Relaxed structures from a DFT study of an adlayer of atomic P on Ir(111)

They can include metastable forms and reference structures, such as a clean host or a free molecule. Learned potentials proposed many of the starting structures, and made any amorphous part.

A slab (Ir96P), relaxed in rev-vdW-DF2 with the first 64 atoms held:
97
Lattice="10.9144 0 0 -5.4572 9.4522 0 0 0 27.5" pbc="T T F"
Ir 1.364 0.788 6
Ir 4.093 0.788 6
Ir 6.822 0.788 6
Ir 9.55 0.788 6
Ir 0 3.151 6
Ir 2.729 3.151 6
Ir 5.457 3.151 6
Ir 8.186 3.151 6
Ir -1.364 5.514 6
Ir 1.364 5.514 6
Ir 4.093 5.514 6
Ir 6.822 5.514 6
Ir -2.729 7.877 6
Ir 0 7.877 6
Ir 2.729 7.877 6
Ir 5.457 7.877 6
Ir 0 0 8.228
Ir 2.729 0 8.228
Ir 5.457 0 8.228
Ir 8.186 0 8.228
Ir -1.364 2.363 8.228
Ir 1.364 2.363 8.228
Ir 4.093 2.363 8.228
Ir 6.822 2.363 8.228
Ir -2.729 4.726 8.228
Ir 0 4.726 8.228
Ir 2.729 4.726 8.228
Ir 5.457 4.726 8.228
Ir -4.093 7.089 8.228
Ir -1.364 7.089 8.228
Ir 1.364 7.089 8.228
Ir 4.093 7.089 8.228
Ir 0 1.575 10.456
Ir 2.729 1.575 10.456
Ir 5.457 1.575 10.456
Ir 8.186 1.575 10.456
Ir -1.364 3.938 10.456
Ir 1.364 3.938 10.456
Ir 4.093 3.938 10.456
Ir 6.822 3.938 10.456
Ir -2.729 6.301 10.456
Ir 0 6.301 10.456
Ir 2.729 6.301 10.456
Ir 5.457 6.301 10.456
Ir -4.093 8.665 10.456
Ir -1.364 8.665 10.456
Ir 1.364 8.665 10.456
Ir 4.093 8.665 10.456
Ir 1.364 0.788 12.684
Ir 4.093 0.788 12.684
Ir 6.822 0.788 12.684
Ir 9.55 0.788 12.684
Ir 0 3.151 12.684
Ir 2.729 3.151 12.684
Ir 5.457 3.151 12.684
Ir 8.186 3.151 12.684
Ir -1.364 5.514 12.684
Ir 1.364 5.514 12.684
Ir 4.093 5.514 12.684
Ir 6.822 5.514 12.684
Ir -2.729 7.877 12.684
Ir 0 7.877 12.684
Ir 2.729 7.877 12.684
Ir 5.457 7.877 12.684
Ir 0.005 -0.001 14.906
Ir 8.191 0.004 14.896
Ir -1.365 2.37 14.903
Ir 1.369 2.36 14.895
Ir 4.101 2.361 14.895
Ir 6.838 2.37 14.911
Ir -2.726 4.725 14.899
Ir -0.006 4.723 14.903
Ir 2.732 4.722 14.906
Ir 5.47 4.728 14.903
Ir -1.362 7.071 14.911
Ir 1.363 7.083 14.896
Ir 4.1 7.085 14.9
Ir 6.827 7.077 14.903
Ir -2.723 9.446 14.895
Ir 0.002 9.451 14.901
Ir 8.2 1.535 17.078
Ir 0.021 1.56 17.085
Ir 2.744 1.566 17.078
Ir 5.464 1.562 17.083
Ir 1.388 3.928 17.085
Ir 4.1 3.924 17.081
Ir 0.042 6.309 17.078
Ir 2.74 6.295 17.081
Ir 5.438 6.312 17.078
Ir -4.077 8.666 17.081
Ir -1.349 8.665 17.083
Ir 1.377 8.657 17.079
Ir 4.104 8.658 17.081
Ir -1.28 3.89 17.168
Ir 6.772 3.9 17.164
Ir -2.721 6.364 17.164
P -2.704 4.712 18.776

A slab (Ir96P), relaxed in rev-vdW-DF2 with the first 64 atoms held:
97
Lattice="10.9144 0 0 -5.4572 9.4522 0 0 0 27.5" pbc="T T F"
Ir 1.364 0.788 6
Ir 4.093 0.788 6
Ir 6.822 0.788 6
Ir 9.55 0.788 6
Ir 0 3.151 6
Ir 2.729 3.151 6
Ir 5.457 3.151 6
Ir 8.186 3.151 6
Ir -1.364 5.514 6
Ir 1.364 5.514 6
Ir 4.093 5.514 6
Ir 6.822 5.514 6
Ir -2.729 7.877 6
Ir 0 7.877 6
Ir 2.729 7.877 6
Ir 5.457 7.877 6
Ir 0 0 8.228
Ir 2.729 0 8.228
Ir 5.457 0 8.228
Ir 8.186 0 8.228
Ir -1.364 2.363 8.228
Ir 1.364 2.363 8.228
Ir 4.093 2.363 8.228
Ir 6.822 2.363 8.228
Ir -2.729 4.726 8.228
Ir 0 4.726 8.228
Ir 2.729 4.726 8.228
Ir 5.457 4.726 8.228
Ir -4.093 7.089 8.228
Ir -1.364 7.089 8.228
Ir 1.364 7.089 8.228
Ir 4.093 7.089 8.228
Ir 0 1.575 10.456
Ir 2.729 1.575 10.456
Ir 5.457 1.575 10.456
Ir 8.186 1.575 10.456
Ir -1.364 3.938 10.456
Ir 1.364 3.938 10.456
Ir 4.093 3.938 10.456
Ir 6.822 3.938 10.456
Ir -2.729 6.301 10.456
Ir 0 6.301 10.456
Ir 2.729 6.301 10.456
Ir 5.457 6.301 10.456
Ir -4.093 8.665 10.456
Ir -1.364 8.665 10.456
Ir 1.364 8.665 10.456
Ir 4.093 8.665 10.456
Ir 1.364 0.788 12.684
Ir 4.093 0.788 12.684
Ir 6.822 0.788 12.684
Ir 9.55 0.788 12.684
Ir 0 3.151 12.684
Ir 2.729 3.151 12.684
Ir 5.457 3.151 12.684
Ir 8.186 3.151 12.684
Ir -1.364 5.514 12.684
Ir 1.364 5.514 12.684
Ir 4.093 5.514 12.684
Ir 6.822 5.514 12.684
Ir -2.729 7.877 12.684
Ir 0 7.877 12.684
Ir 2.729 7.877 12.684
Ir 5.457 7.877 12.684
Ir 0.002 -0.001 14.902
Ir -1.36 2.359 14.88
Ir 1.363 2.365 14.9
Ir 4.096 2.361 14.892
Ir 6.832 2.366 14.901
Ir -2.715 4.731 14.918
Ir -0.006 4.729 14.917
Ir 2.726 4.727 14.9
Ir 5.467 4.727 14.901
Ir -1.362 7.074 14.918
Ir 1.37 7.087 14.88
Ir 4.094 7.088 14.902
Ir 6.818 7.091 14.881
Ir -2.725 9.443 14.901
Ir 0.003 9.442 14.901
Ir 2.732 9.45 14.901
Ir 0.006 1.569 17.074
Ir 2.739 1.568 17.078
Ir 5.473 1.566 17.079
Ir 8.201 1.572 17.076
Ir 1.413 3.91 17.088
Ir 4.105 3.933 17.078
Ir 6.793 3.913 17.084
Ir 2.737 6.299 17.074
Ir 5.469 6.296 17.075
Ir -4.083 8.657 17.075
Ir -1.357 8.701 17.084
Ir 1.375 8.653 17.076
Ir 4.101 8.66 17.079
Ir -1.35 3.9 17.173
Ir -2.751 6.314 17.181
Ir 0.041 6.309 17.173
P -1.355 5.508 18.835

A slab (Ir96P4), relaxed in rev-vdW-DF2 with the first 64 atoms held:
100
Lattice="10.9144 0 0 -5.4572 9.4522 0 0 0 27.5" pbc="T T F"
Ir 1.364 0.788 6
Ir 4.093 0.788 6
Ir 6.822 0.788 6
Ir 9.55 0.788 6
Ir 0 3.151 6
Ir 2.729 3.151 6
Ir 5.457 3.151 6
Ir 8.186 3.151 6
Ir -1.364 5.514 6
Ir 1.364 5.514 6
Ir 4.093 5.514 6
Ir 6.822 5.514 6
Ir -2.729 7.877 6
Ir 0 7.877 6
Ir 2.729 7.877 6
Ir 5.457 7.877 6
Ir 0 0 8.228
Ir 2.729 0 8.228
Ir 5.457 0 8.228
Ir 8.186 0 8.228
Ir -1.364 2.363 8.228
Ir 1.364 2.363 8.228
Ir 4.093 2.363 8.228
Ir 6.822 2.363 8.228
Ir -2.729 4.726 8.228
Ir 0 4.726 8.228
Ir 2.729 4.726 8.228
Ir 5.457 4.726 8.228
Ir -4.093 7.089 8.228
Ir -1.364 7.089 8.228
Ir 1.364 7.089 8.228
Ir 4.093 7.089 8.228
Ir 0 1.575 10.456
Ir 2.729 1.575 10.456
Ir 5.457 1.575 10.456
Ir 8.186 1.575 10.456
Ir -1.364 3.938 10.456
Ir 1.364 3.938 10.456
Ir 4.093 3.938 10.456
Ir 6.822 3.938 10.456
Ir -2.729 6.301 10.456
Ir 0 6.301 10.456
Ir 2.729 6.301 10.456
Ir 5.457 6.301 10.456
Ir -4.093 8.665 10.456
Ir -1.364 8.665 10.456
Ir 1.364 8.665 10.456
Ir 4.093 8.665 10.456
Ir 1.364 0.788 12.684
Ir 4.093 0.788 12.684
Ir 6.822 0.788 12.684
Ir 9.55 0.788 12.684
Ir 0 3.151 12.684
Ir 2.729 3.151 12.684
Ir 5.457 3.151 12.684
Ir 8.186 3.151 12.684
Ir -1.364 5.514 12.684
Ir 1.364 5.514 12.684
Ir 4.093 5.514 12.684
Ir 6.822 5.514 12.684
Ir -2.729 7.877 12.684
Ir 0 7.877 12.684
Ir 2.729 7.877 12.684
Ir 5.457 7.877 12.684
Ir 0.001 -0.001 14.906
Ir 2.732 0.005 14.892
Ir 5.458 -0.001 14.906
Ir 8.19 0.005 14.893
Ir 1.378 2.355 14.902
Ir 4.09 2.357 14.893
Ir 6.835 2.355 14.902
Ir 9.547 2.357 14.892
Ir -2.727 4.726 14.905
Ir 0.004 4.731 14.893
Ir 2.73 4.726 14.906
Ir 5.461 4.731 14.892
Ir -1.351 7.081 14.901
Ir 1.361 7.083 14.893
Ir 4.107 7.081 14.902
Ir 6.819 7.083 14.893
Ir 2.74 1.569 17.053
Ir 8.197 1.569 17.053
Ir 0.011 6.295 17.053
Ir 5.468 6.295 17.053
Ir 0.012 1.618 17.16
Ir 5.469 1.618 17.161
Ir -1.308 3.906 17.163
Ir 1.333 3.907 17.16
Ir 4.149 3.906 17.163
Ir 6.79 3.907 17.161
Ir -2.717 6.344 17.16
Ir 2.74 6.344 17.16
Ir -4.036 8.632 17.164
Ir -1.395 8.633 17.16
Ir 1.421 8.632 17.163
Ir 4.062 8.633 17.16
P -2.716 4.718 18.801
P 2.743 4.718 18.801
P -5.443 9.444 18.801
P 0.012 9.444 18.801

A slab (Ir96P4), relaxed in rev-vdW-DF2 with the first 64 atoms held:
100
Lattice="10.9144 0 0 -5.4572 9.4522 0 0 0 27.5" pbc="T T F"
Ir 1.364 0.788 6
Ir 4.093 0.788 6
Ir 6.822 0.788 6
Ir 9.55 0.788 6
Ir 0 3.151 6
Ir 2.729 3.151 6
Ir 5.457 3.151 6
Ir 8.186 3.151 6
Ir -1.364 5.514 6
Ir 1.364 5.514 6
Ir 4.093 5.514 6
Ir 6.822 5.514 6
Ir -2.729 7.877 6
Ir 0 7.877 6
Ir 2.729 7.877 6
Ir 5.457 7.877 6
Ir 0 0 8.228
Ir 2.729 0 8.228
Ir 5.457 0 8.228
Ir 8.186 0 8.228
Ir -1.364 2.363 8.228
Ir 1.364 2.363 8.228
Ir 4.093 2.363 8.228
Ir 6.822 2.363 8.228
Ir -2.729 4.726 8.228
Ir 0 4.726 8.228
Ir 2.729 4.726 8.228
Ir 5.457 4.726 8.228
Ir -4.093 7.089 8.228
Ir -1.364 7.089 8.228
Ir 1.364 7.089 8.228
Ir 4.093 7.089 8.228
Ir 0 1.575 10.456
Ir 2.729 1.575 10.456
Ir 5.457 1.575 10.456
Ir 8.186 1.575 10.456
Ir -1.364 3.938 10.456
Ir 1.364 3.938 10.456
Ir 4.093 3.938 10.456
Ir 6.822 3.938 10.456
Ir -2.729 6.301 10.456
Ir 0 6.301 10.456
Ir 2.729 6.301 10.456
Ir 5.457 6.301 10.456
Ir -4.093 8.665 10.456
Ir -1.364 8.665 10.456
Ir 1.364 8.665 10.456
Ir 4.093 8.665 10.456
Ir 1.364 0.788 12.684
Ir 4.093 0.788 12.684
Ir 6.822 0.788 12.684
Ir 9.55 0.788 12.684
Ir 0 3.151 12.684
Ir 2.729 3.151 12.684
Ir 5.457 3.151 12.684
Ir 8.186 3.151 12.684
Ir -1.364 5.514 12.684
Ir 1.364 5.514 12.684
Ir 4.093 5.514 12.684
Ir 6.822 5.514 12.684
Ir -2.729 7.877 12.684
Ir 0 7.877 12.684
Ir 2.729 7.877 12.684
Ir 5.457 7.877 12.684
Ir 5.46 0.003 14.892
Ir -1.348 2.354 14.915
Ir 1.368 2.367 14.893
Ir 4.096 2.361 14.889
Ir 6.82 2.358 14.893
Ir -2.726 4.73 14.893
Ir 0.004 4.724 14.89
Ir 2.727 4.722 14.892
Ir 5.473 4.717 14.915
Ir -4.089 7.087 14.889
Ir -1.366 7.084 14.893
Ir 1.38 7.08 14.915
Ir 4.096 7.093 14.893
Ir -2.713 9.443 14.915
Ir 5.456 9.447 14.893
Ir 2.732 9.45 14.89
Ir 0.031 1.558 17.066
Ir 5.488 1.558 17.15
Ir 1.395 3.921 17.15
Ir 6.852 3.921 17.066
Ir -2.698 6.284 17.15
Ir 2.759 6.284 17.066
Ir -1.334 8.647 17.066
Ir 4.123 8.647 17.15
Ir 2.686 1.549 17.16
Ir 8.187 1.625 17.161
Ir -1.407 3.912 17.162
Ir 4.094 3.989 17.161
Ir 5.415 6.275 17.161
Ir 0.001 6.352 17.161
Ir 1.321 8.638 17.161
Ir -4.091 8.715 17.161
P 4.099 2.361 18.801
P 0.004 4.723 18.801
P -4.088 7.086 18.801
P 2.733 9.449 18.801

A slab (Ir96P4), relaxed in rev-vdW-DF2 with the first 64 atoms held:
100
Lattice="10.9144 0 0 -5.4572 9.4522 0 0 0 27.5" pbc="T T F"
Ir 1.364 0.788 6
Ir 4.093 0.788 6
Ir 6.822 0.788 6
Ir 9.55 0.788 6
Ir 0 3.151 6
Ir 2.729 3.151 6
Ir 5.457 3.151 6
Ir 8.186 3.151 6
Ir -1.364 5.514 6
Ir 1.364 5.514 6
Ir 4.093 5.514 6
Ir 6.822 5.514 6
Ir -2.729 7.877 6
Ir 0 7.877 6
Ir 2.729 7.877 6
Ir 5.457 7.877 6
Ir 0 0 8.228
Ir 2.729 0 8.228
Ir 5.457 0 8.228
Ir 8.186 0 8.228
Ir -1.364 2.363 8.228
Ir 1.364 2.363 8.228
Ir 4.093 2.363 8.228
Ir 6.822 2.363 8.228
Ir -2.729 4.726 8.228
Ir 0 4.726 8.228
Ir 2.729 4.726 8.228
Ir 5.457 4.726 8.228
Ir -4.093 7.089 8.228
Ir -1.364 7.089 8.228
Ir 1.364 7.089 8.228
Ir 4.093 7.089 8.228
Ir 0 1.575 10.456
Ir 2.729 1.575 10.456
Ir 5.457 1.575 10.456
Ir 8.186 1.575 10.456
Ir -1.364 3.938 10.456
Ir 1.364 3.938 10.456
Ir 4.093 3.938 10.456
Ir 6.822 3.938 10.456
Ir -2.729 6.301 10.456
Ir 0 6.301 10.456
Ir 2.729 6.301 10.456
Ir 5.457 6.301 10.456
Ir -4.093 8.665 10.456
Ir -1.364 8.665 10.456
Ir 1.364 8.665 10.456
Ir 4.093 8.665 10.456
Ir 1.364 0.788 12.684
Ir 4.093 0.788 12.684
Ir 6.822 0.788 12.684
Ir 9.55 0.788 12.684
Ir 0 3.151 12.684
Ir 2.729 3.151 12.684
Ir 5.457 3.151 12.684
Ir 8.186 3.151 12.684
Ir -1.364 5.514 12.684
Ir 1.364 5.514 12.684
Ir 4.093 5.514 12.684
Ir 6.822 5.514 12.684
Ir -2.729 7.877 12.684
Ir 0 7.877 12.684
Ir 2.729 7.877 12.684
Ir 5.457 7.877 12.684
Ir 0.002 0.001 14.903
Ir 2.719 0.004 14.871
Ir 8.201 0.005 14.873
Ir 1.375 2.357 14.906
Ir 4.089 2.361 14.885
Ir 6.838 2.362 14.892
Ir 9.551 2.36 14.9
Ir -2.721 4.73 14.903
Ir 0.005 4.723 14.877
Ir 2.723 4.728 14.9
Ir 5.458 4.735 14.893
Ir -1.354 7.078 14.914
Ir 1.361 7.08 14.907
Ir 4.105 7.085 14.903
Ir 6.818 7.087 14.895
Ir 0.001 9.438 14.923
Ir 2.768 1.55 17.051
Ir 8.165 1.549 17.053
Ir 5.468 1.603 17.076
Ir 1.332 3.908 17.148
Ir 0.009 6.302 17.146
Ir 5.464 6.298 17.051
Ir 4.048 8.637 17.149
Ir 0.009 1.619 17.154
Ir -1.307 3.908 17.153
Ir 4.15 3.891 17.161
Ir 6.792 3.898 17.158
Ir -2.745 6.33 17.159
Ir 2.761 6.33 17.162
Ir -4.027 8.635 17.156
Ir -1.372 8.679 17.177
Ir 1.39 8.678 17.167
P 2.749 4.702 18.796
P 8.193 4.706 18.8
P 0.012 7.88 18.843
P -5.449 9.44 18.787

A slab (Ir96P4), relaxed in rev-vdW-DF2 with the first 64 atoms held:
100
Lattice="10.9144 0 0 -5.4572 9.4522 0 0 0 27.5" pbc="T T F"
Ir 1.364 0.788 6
Ir 4.093 0.788 6
Ir 6.822 0.788 6
Ir 9.55 0.788 6
Ir 0 3.151 6
Ir 2.729 3.151 6
Ir 5.457 3.151 6
Ir 8.186 3.151 6
Ir -1.364 5.514 6
Ir 1.364 5.514 6
Ir 4.093 5.514 6
Ir 6.822 5.514 6
Ir -2.729 7.877 6
Ir 0 7.877 6
Ir 2.729 7.877 6
Ir 5.457 7.877 6
Ir 0 0 8.228
Ir 2.729 0 8.228
Ir 5.457 0 8.228
Ir 8.186 0 8.228
Ir -1.364 2.363 8.228
Ir 1.364 2.363 8.228
Ir 4.093 2.363 8.228
Ir 6.822 2.363 8.228
Ir -2.729 4.726 8.228
Ir 0 4.726 8.228
Ir 2.729 4.726 8.228
Ir 5.457 4.726 8.228
Ir -4.093 7.089 8.228
Ir -1.364 7.089 8.228
Ir 1.364 7.089 8.228
Ir 4.093 7.089 8.228
Ir 0 1.575 10.456
Ir 2.729 1.575 10.456
Ir 5.457 1.575 10.456
Ir 8.186 1.575 10.456
Ir -1.364 3.938 10.456
Ir 1.364 3.938 10.456
Ir 4.093 3.938 10.456
Ir 6.822 3.938 10.456
Ir -2.729 6.301 10.456
Ir 0 6.301 10.456
Ir 2.729 6.301 10.456
Ir 5.457 6.301 10.456
Ir -4.093 8.665 10.456
Ir -1.364 8.665 10.456
Ir 1.364 8.665 10.456
Ir 4.093 8.665 10.456
Ir 1.364 0.788 12.684
Ir 4.093 0.788 12.684
Ir 6.822 0.788 12.684
Ir 9.55 0.788 12.684
Ir 0 3.151 12.684
Ir 2.729 3.151 12.684
Ir 5.457 3.151 12.684
Ir 8.186 3.151 12.684
Ir -1.364 5.514 12.684
Ir 1.364 5.514 12.684
Ir 4.093 5.514 12.684
Ir 6.822 5.514 12.684
Ir -2.729 7.877 12.684
Ir 0 7.877 12.684
Ir 2.729 7.877 12.684
Ir 5.457 7.877 12.684
Ir 1.36 2.353 14.902
Ir 4.105 2.354 14.898
Ir 6.828 2.365 14.899
Ir 9.553 2.352 14.871
Ir -2.718 4.718 14.915
Ir -0.002 4.728 14.907
Ir 2.743 4.73 14.896
Ir 5.455 4.724 14.899
Ir -4.091 7.095 14.886
Ir -1.37 7.082 14.923
Ir 1.377 7.099 14.875
Ir 4.1 7.089 14.898
Ir -5.448 9.44 14.904
Ir -2.726 9.442 14.887
Ir 2.726 9.445 14.91
Ir 0.009 9.451 14.9
Ir -0.015 1.589 17.067
Ir 5.451 1.554 17.145
Ir 1.411 3.917 17.078
Ir 4.079 3.925 17.061
Ir 2.687 6.266 17.148
Ir -4.099 8.646 17.136
Ir 1.352 8.633 17.061
Ir 8.257 1.549 17.161
Ir 2.731 1.628 17.157
Ir -1.316 3.915 17.159
Ir 6.808 3.964 17.163
Ir -2.73 6.274 17.162
Ir 0.035 6.3 17.17
Ir 5.528 6.267 17.152
Ir -1.299 8.656 17.164
Ir 4.108 8.709 17.151
P 2.744 0.012 18.796
P 6.841 2.343 18.803
P -1.338 5.495 18.845
P 4.101 7.077 18.784

A slab (Ir96P6), relaxed in rev-vdW-DF2 with the first 64 atoms held:
102
Lattice="10.9144 0 0 -5.4572 9.4522 0 0 0 27.5" pbc="T T F"
Ir 1.364 0.788 6
Ir 4.093 0.788 6
Ir 6.822 0.788 6
Ir 9.55 0.788 6
Ir 0 3.151 6
Ir 2.729 3.151 6
Ir 5.457 3.151 6
Ir 8.186 3.151 6
Ir -1.364 5.514 6
Ir 1.364 5.514 6
Ir 4.093 5.514 6
Ir 6.822 5.514 6
Ir -2.729 7.877 6
Ir 0 7.877 6
Ir 2.729 7.877 6
Ir 5.457 7.877 6
Ir 0 0 8.228
Ir 2.729 0 8.228
Ir 5.457 0 8.228
Ir 8.186 0 8.228
Ir -1.364 2.363 8.228
Ir 1.364 2.363 8.228
Ir 4.093 2.363 8.228
Ir 6.822 2.363 8.228
Ir -2.729 4.726 8.228
Ir 0 4.726 8.228
Ir 2.729 4.726 8.228
Ir 5.457 4.726 8.228
Ir -4.093 7.089 8.228
Ir -1.364 7.089 8.228
Ir 1.364 7.089 8.228
Ir 4.093 7.089 8.228
Ir 0 1.575 10.456
Ir 2.729 1.575 10.456
Ir 5.457 1.575 10.456
Ir 8.186 1.575 10.456
Ir -1.364 3.938 10.456
Ir 1.364 3.938 10.456
Ir 4.093 3.938 10.456
Ir 6.822 3.938 10.456
Ir -2.729 6.301 10.456
Ir 0 6.301 10.456
Ir 2.729 6.301 10.456
Ir 5.457 6.301 10.456
Ir -4.093 8.665 10.456
Ir -1.364 8.665 10.456
Ir 1.364 8.665 10.456
Ir 4.093 8.665 10.456
Ir 1.364 0.788 12.684
Ir 4.093 0.788 12.684
Ir 6.822 0.788 12.684
Ir 9.55 0.788 12.684
Ir 0 3.151 12.684
Ir 2.729 3.151 12.684
Ir 5.457 3.151 12.684
Ir 8.186 3.151 12.684
Ir -1.364 5.514 12.684
Ir 1.364 5.514 12.684
Ir 4.093 5.514 12.684
Ir 6.822 5.514 12.684
Ir -2.729 7.877 12.684
Ir 0 7.877 12.684
Ir 2.729 7.877 12.684
Ir 5.457 7.877 12.684
Ir 2.733 0 14.907
Ir 5.46 0.004 14.885
Ir 8.189 0.002 14.897
Ir 6.824 2.349 14.895
Ir -1.349 2.365 14.897
Ir 1.367 2.359 14.886
Ir 4.097 2.365 14.896
Ir -0.004 4.721 14.896
Ir 2.722 4.729 14.906
Ir 5.465 4.723 14.9
Ir 8.182 4.73 14.893
Ir -4.082 7.082 14.887
Ir -1.352 7.083 14.898
Ir 1.383 7.091 14.912
Ir 4.099 7.079 14.903
Ir 5.456 9.446 14.896
Ir 0 1.549 17.128
Ir 2.762 1.559 17.13
Ir 5.453 1.591 17.135
Ir 8.216 1.619 17.147
Ir 4.079 3.925 17.124
Ir -2.688 6.294 17.133
Ir 0.016 6.321 17.123
Ir 2.742 6.293 17.064
Ir -1.369 8.65 17.126
Ir 4.13 8.64 17.132
Ir -4.088 8.67 17.121
Ir -1.411 3.924 17.157
Ir 6.869 3.887 17.155
Ir 1.399 3.953 17.288
Ir 5.433 6.304 17.29
Ir 1.389 8.623 17.288
P 5.31 0.058 18.858
P 8.385 0.075 18.857
P 1.4 2.177 18.858
P 5.445 4.518 18.857
P -0.145 4.839 18.857
P -3.937 7.188 18.858

A slab (Ir96P6), relaxed in rev-vdW-DF2 with the first 64 atoms held:
102
Lattice="10.9144 0 0 -5.4572 9.4522 0 0 0 27.5" pbc="T T F"
Ir 1.364 0.788 6
Ir 4.093 0.788 6
Ir 6.822 0.788 6
Ir 9.55 0.788 6
Ir 0 3.151 6
Ir 2.729 3.151 6
Ir 5.457 3.151 6
Ir 8.186 3.151 6
Ir -1.364 5.514 6
Ir 1.364 5.514 6
Ir 4.093 5.514 6
Ir 6.822 5.514 6
Ir -2.729 7.877 6
Ir 0 7.877 6
Ir 2.729 7.877 6
Ir 5.457 7.877 6
Ir 0 0 8.228
Ir 2.729 0 8.228
Ir 5.457 0 8.228
Ir 8.186 0 8.228
Ir -1.364 2.363 8.228
Ir 1.364 2.363 8.228
Ir 4.093 2.363 8.228
Ir 6.822 2.363 8.228
Ir -2.729 4.726 8.228
Ir 0 4.726 8.228
Ir 2.729 4.726 8.228
Ir 5.457 4.726 8.228
Ir -4.093 7.089 8.228
Ir -1.364 7.089 8.228
Ir 1.364 7.089 8.228
Ir 4.093 7.089 8.228
Ir 0 1.575 10.456
Ir 2.729 1.575 10.456
Ir 5.457 1.575 10.456
Ir 8.186 1.575 10.456
Ir -1.364 3.938 10.456
Ir 1.364 3.938 10.456
Ir 4.093 3.938 10.456
Ir 6.822 3.938 10.456
Ir -2.729 6.301 10.456
Ir 0 6.301 10.456
Ir 2.729 6.301 10.456
Ir 5.457 6.301 10.456
Ir -4.093 8.665 10.456
Ir -1.364 8.665 10.456
Ir 1.364 8.665 10.456
Ir 4.093 8.665 10.456
Ir 1.364 0.788 12.684
Ir 4.093 0.788 12.684
Ir 6.822 0.788 12.684
Ir 9.55 0.788 12.684
Ir 0 3.151 12.684
Ir 2.729 3.151 12.684
Ir 5.457 3.151 12.684
Ir 8.186 3.151 12.684
Ir -1.364 5.514 12.684
Ir 1.364 5.514 12.684
Ir 4.093 5.514 12.684
Ir 6.822 5.514 12.684
Ir -2.729 7.877 12.684
Ir 0 7.877 12.684
Ir 2.729 7.877 12.684
Ir 5.457 7.877 12.684
Ir 0.002 0.003 14.911
Ir 5.469 0 14.876
Ir 8.191 0.002 14.93
Ir -1.352 2.35 14.912
Ir 1.377 2.368 14.92
Ir 4.091 2.361 14.92
Ir 6.817 2.365 14.885
Ir -2.724 4.718 14.886
Ir -0.003 4.724 14.887
Ir 2.733 4.714 14.924
Ir 5.457 4.721 14.884
Ir -4.091 7.088 14.888
Ir -1.372 7.082 14.903
Ir 1.374 7.088 14.875
Ir 4.094 7.082 14.888
Ir -2.727 9.449 14.884
Ir 5.48 1.537 17.131
Ir -0.014 1.553 17.116
Ir 4.093 3.928 17.129
Ir -1.382 3.956 17.123
Ir 6.824 3.972 17.145
Ir -2.754 6.276 17.058
Ir 0.013 6.341 17.147
Ir 2.716 6.323 17.129
Ir 5.508 6.27 17.144
Ir -4.07 8.628 17.123
Ir 1.326 8.631 17.06
Ir -1.303 8.64 17.151
Ir 2.736 1.567 17.272
Ir 8.199 1.572 17.288
Ir 1.368 3.93 17.279
Ir 4.107 8.661 17.281
P 9.685 0.853 18.935
P 6.677 2.453 18.863
P 2.852 3.211 18.927
P -0.158 4.824 18.858
P 4.111 6.901 18.854
P -2.704 9.253 18.856

A slab (Ir96P6), relaxed in rev-vdW-DF2 with the first 64 atoms held:
102
Lattice="10.9144 0 0 -5.4572 9.4522 0 0 0 27.5" pbc="T T F"
Ir 1.364 0.788 6
Ir 4.093 0.788 6
Ir 6.822 0.788 6
Ir 9.55 0.788 6
Ir 0 3.151 6
Ir 2.729 3.151 6
Ir 5.457 3.151 6
Ir 8.186 3.151 6
Ir -1.364 5.514 6
Ir 1.364 5.514 6
Ir 4.093 5.514 6
Ir 6.822 5.514 6
Ir -2.729 7.877 6
Ir 0 7.877 6
Ir 2.729 7.877 6
Ir 5.457 7.877 6
Ir 0 0 8.228
Ir 2.729 0 8.228
Ir 5.457 0 8.228
Ir 8.186 0 8.228
Ir -1.364 2.363 8.228
Ir 1.364 2.363 8.228
Ir 4.093 2.363 8.228
Ir 6.822 2.363 8.228
Ir -2.729 4.726 8.228
Ir 0 4.726 8.228
Ir 2.729 4.726 8.228
Ir 5.457 4.726 8.228
Ir -4.093 7.089 8.228
Ir -1.364 7.089 8.228
Ir 1.364 7.089 8.228
Ir 4.093 7.089 8.228
Ir 0 1.575 10.456
Ir 2.729 1.575 10.456
Ir 5.457 1.575 10.456
Ir 8.186 1.575 10.456
Ir -1.364 3.938 10.456
Ir 1.364 3.938 10.456
Ir 4.093 3.938 10.456
Ir 6.822 3.938 10.456
Ir -2.729 6.301 10.456
Ir 0 6.301 10.456
Ir 2.729 6.301 10.456
Ir 5.457 6.301 10.456
Ir -4.093 8.665 10.456
Ir -1.364 8.665 10.456
Ir 1.364 8.665 10.456
Ir 4.093 8.665 10.456
Ir 1.364 0.788 12.684
Ir 4.093 0.788 12.684
Ir 6.822 0.788 12.684
Ir 9.55 0.788 12.684
Ir 0 3.151 12.684
Ir 2.729 3.151 12.684
Ir 5.457 3.151 12.684
Ir 8.186 3.151 12.684
Ir -1.364 5.514 12.684
Ir 1.364 5.514 12.684
Ir 4.093 5.514 12.684
Ir 6.822 5.514 12.684
Ir -2.729 7.877 12.684
Ir 0 7.877 12.684
Ir 2.729 7.877 12.684
Ir 5.457 7.877 12.684
Ir 2.732 0.001 14.908
Ir 5.451 -0.001 14.876
Ir -1.35 2.369 14.883
Ir 1.37 2.363 14.893
Ir 4.092 2.365 14.898
Ir 6.827 2.352 14.892
Ir -2.734 4.735 14.894
Ir 0.001 4.722 14.895
Ir 2.728 4.716 14.892
Ir 5.46 4.724 14.896
Ir -4.085 7.083 14.892
Ir -1.355 7.086 14.899
Ir 1.381 7.082 14.921
Ir 4.102 7.081 14.924
Ir -5.443 9.443 14.879
Ir 2.731 9.441 14.917
Ir -0.047 1.527 17.137
Ir 2.756 1.56 17.124
Ir 5.465 1.585 17.134
Ir 8.22 1.61 17.068
Ir 4.076 3.924 17.116
Ir -2.693 6.3 17.134
Ir -0.012 6.307 17.122
Ir 2.738 6.296 17.139
Ir -4.097 8.679 17.121
Ir -1.367 8.656 17.134
Ir -1.415 3.915 17.156
Ir 6.866 3.876 17.156
Ir 4.09 8.691 17.158
Ir 1.393 3.949 17.273
Ir 5.459 6.291 17.287
Ir 1.383 8.656 17.293
P 1.376 2.162 18.841
P 5.325 0.08 18.866
P 5.446 4.51 18.855
P -0.149 4.825 18.856
P -3.932 7.197 18.858
P 2.862 7.797 18.889
